Relaxed crystal structures

K2MnH6 (Fm-3m), relaxed in PBE:
{"group": "Fm-3m", "cell": {"a": 8.242}, "sites": [["K", "8c", 0.25, 0.25, 0.25], ["Mn", "4a", 0, 0, 0], ["H", "24e", 0.2003, 0, 0]]}

K2ReF6 (Fm-3m), relaxed in PBE:
{"group": "Fm-3m", "cell": {"a": 8.625}, "sites": [["K", "8c", 0.25, 0.25, 0.25], ["Re", "4a", 0, 0, 0], ["F", "24e", 0.2288, 0, 0]]}

K2CrF6 (Fm-3m), relaxed in PBE:
{"group": "Fm-3m", "cell": {"a": 8.409}, "sites": [["K", "8c", 0.25, 0.25, 0.25], ["Cr", "4a", 0, 0, 0], ["F", "24e", 0.2192, 0, 0]]}

K2HgF6 (Fm-3m), relaxed in PBE:
{"group": "Fm-3m", "cell": {"a": 8.716}, "sites": [["K", "8c", 0.25, 0.25, 0.25], ["Hg", "4a", 0, 0, 0], ["F", "24e", 0.2407, 0, 0]]}

K2FeF6 (Fm-3m), relaxed in PBE:
{"group": "Fm-3m", "cell": {"a": 8.336}, "sites": [["K", "8c", 0.25, 0.25, 0.25], ["Fe", "4a", 0, 0, 0], ["F", "24e", 0.2178, 0, 0]]}

K2FeF6 (I4/mmm), relaxed in PBE:
{"group": "I4/mmm", "cell": {"a": 5.708, "c": 9.119}, "sites": [["K", "4d", 0, 0.5, 0.25], ["Fe", "2a", 0, 0, 0], ["F", "8h", 0.2231, 0.2231, 0], ["F", "4e", 0, 0, 0.217]]}
